Relaxed structures: Fm-3m KF(100) on I4/mcm Ba3SiO5(001)

4 cells of KF(100) on 1 of Ba3SiO5(001), with [01-1] along [100]; the film is strained by −2.8% and −2.8% in the plane and +1.2% along its normal. The learned potential PET-MAD placed the film on the substrate, for up to three pairs of terminations. DFT then relaxed up to 6 Å on each side of the interface, with the rest of the substrate held and the rest of the film rigid, and the same atoms of each slab alone.

The interface (24 Ba, 28 F, 28 K, 40 O and 8 Si atoms), relaxed in r2SCAN+rVV10:
128
Lattice="7.2517 0 0 0 7.2517 0 0 0 56" pbc="T T F"
O 7.238 7.24 7.598
Ba 6.087 1.927 7.662
Ba 1.157 5.317 7.658
O 0.989 2.771 9.274
O 6.267 4.454 9.258
O 4.512 1.065 9.366
O 2.743 6.19 9.352
Si 3.626 7.249 10.237
Si 0.001 3.621 10.259
Ba 3.626 3.628 10.331
Ba 0.002 0.002 10.383
O 2.65 0.859 11.27
O 6.375 2.658 11.27
O 0.876 4.599 11.258
O 4.601 6.378 11.263
O 0 0 13.072
Ba 4.944 1.318 13.072
Ba 1.318 2.308 13.072
O 3.626 3.626 13.072
Ba 5.934 4.944 13.072
Ba 2.308 5.934 13.072
O 2.697 0.929 14.898
O 6.323 2.697 14.898
O 0.929 4.555 14.898
O 4.555 6.323 14.898
Ba 0 0 15.882
Si 3.626 0 15.882
Si 0 3.626 15.882
Ba 3.626 3.626 15.882
O 4.555 0.929 16.866
O 0.929 2.697 16.866
O 6.323 4.555 16.866
O 2.697 6.323 16.866
O 0 0 18.692
Ba 2.308 1.318 18.692
Ba 5.934 2.308 18.692
O 3.626 3.626 18.692
Ba 1.318 4.944 18.692
Ba 4.944 5.934 18.692
O 4.555 0.929 20.519
O 0.929 2.697 20.519
O 6.323 4.555 20.519
O 2.697 6.323 20.519
Ba 0 0 21.503
Si 3.626 0 21.503
Si 0 3.626 21.503
Ba 3.626 3.626 21.503
O 2.697 0.929 22.486
O 6.323 2.697 22.486
O 0.929 4.555 22.486
O 4.555 6.323 22.486
O 3.595 3.642 24.209
Ba 4.943 1.337 24.311
Ba 5.941 4.919 24.28
Ba 2.332 5.928 24.296
Ba 1.324 2.322 24.361
O 0.037 7.246 24.427
O 4.512 6.271 26.046
O 6.18 2.848 26.069
O 2.909 1.089 26.217
O 0.961 4.468 26.185
Ba 3.597 3.726 27.038
Ba 0.03 7.106 27.036
Si 3.747 0.001 27.117
Si 7.179 3.599 27.149
O 0.701 2.449 28.016
O 4.831 0.685 28.138
O 6.321 4.617 28.107
O 2.712 6.42 28.077
Ba 2.426 1.5 29.611
O 3.64 3.533 29.696
Ba 4.704 5.657 29.826
K 5.996 2.369 29.935
F 4.439 0.843 31.453
F 1.058 1.363 31.891
K 2.799 3.38 32.31
F 4.598 5.206 32.464
K 6.498 6.898 32.548
F 0.975 5.106 32.568
K 2.692 6.826 32.693
F 2.811 3.175 35.02
K 0.951 1.453 35.09
K 0.921 4.949 35.114
K 4.645 4.983 35.074
F 6.42 6.877 35.114
K 4.605 1.403 35.188
F 2.771 6.851 35.194
F 6.379 3.149 35.28
F 0.97 1.389 37.806
F 4.596 1.389 37.806
K 2.783 3.202 37.806
K 6.408 3.202 37.806
F 0.97 5.015 37.806
F 4.596 5.015 37.806
K 2.783 6.828 37.806
K 6.408 6.828 37.806
K 0.97 1.389 40.476
K 4.596 1.389 40.476
F 2.783 3.202 40.476
F 6.408 3.202 40.476
K 0.97 5.015 40.476
K 4.596 5.015 40.476
F 2.783 6.828 40.476
F 6.408 6.828 40.476
F 0.97 1.389 43.145
F 4.596 1.389 43.145
K 2.783 3.202 43.145
K 6.408 3.202 43.145
F 0.97 5.015 43.145
F 4.596 5.015 43.145
K 2.783 6.828 43.145
K 6.408 6.828 43.145
K 0.978 1.397 45.818
K 4.604 1.397 45.818
F 2.789 3.209 45.825
F 6.415 3.209 45.825
K 0.978 5.022 45.818
K 4.604 5.022 45.818
F 2.789 6.835 45.825
F 6.415 6.835 45.825
F 0.97 1.389 48.47
F 4.596 1.389 48.47
K 2.783 3.202 48.493
K 6.409 3.202 48.493
F 0.97 5.014 48.47
F 4.596 5.014 48.47
K 2.783 6.828 48.493
K 6.409 6.828 48.493

The strained slab of Fm-3m KF(100) alone (28 F and 28 K atoms), relaxed in r2SCAN+rVV10:
56
Lattice="7.2517 0 0 0 7.2517 0 0 0 30.24" pbc="T T F"
F 0.727 1.533 7.118
F 4.354 1.534 7.128
K 2.542 3.343 7.102
K 6.168 3.345 7.106
F 0.727 5.156 7.13
F 4.355 5.161 7.119
K 2.54 6.968 7.096
K 6.169 6.971 7.101
K 0.731 1.534 9.78
K 4.359 1.534 9.791
F 2.545 3.348 9.778
F 6.17 3.348 9.78
K 0.731 5.157 9.794
K 4.36 5.159 9.785
F 2.544 6.972 9.776
F 6.173 6.974 9.781
F 0.729 1.528 12.457
F 4.355 1.528 12.457
K 2.542 3.341 12.457
K 6.168 3.341 12.457
F 0.729 5.154 12.457
F 4.355 5.154 12.457
K 2.542 6.966 12.457
K 6.168 6.966 12.457
K 0.729 1.528 15.126
K 4.355 1.528 15.126
F 2.542 3.341 15.126
F 6.168 3.341 15.126
K 0.729 5.154 15.126
K 4.355 5.154 15.126
F 2.542 6.966 15.126
F 6.168 6.966 15.126
F 0.729 1.528 17.796
F 4.355 1.528 17.796
K 2.542 3.341 17.796
K 6.168 3.341 17.796
F 0.729 5.154 17.796
F 4.355 5.154 17.796
K 2.542 6.966 17.796
K 6.168 6.966 17.796
K 0.737 1.535 20.468
K 4.363 1.535 20.468
F 2.549 3.348 20.476
F 6.174 3.348 20.476
K 0.737 5.161 20.468
K 4.363 5.161 20.468
F 2.549 6.973 20.476
F 6.174 6.973 20.476
F 0.729 1.527 23.12
F 4.355 1.527 23.12
K 2.542 3.34 23.144
K 6.168 3.34 23.144
F 0.729 5.153 23.12
F 4.355 5.153 23.12
K 2.542 6.966 23.144
K 6.168 6.966 23.144
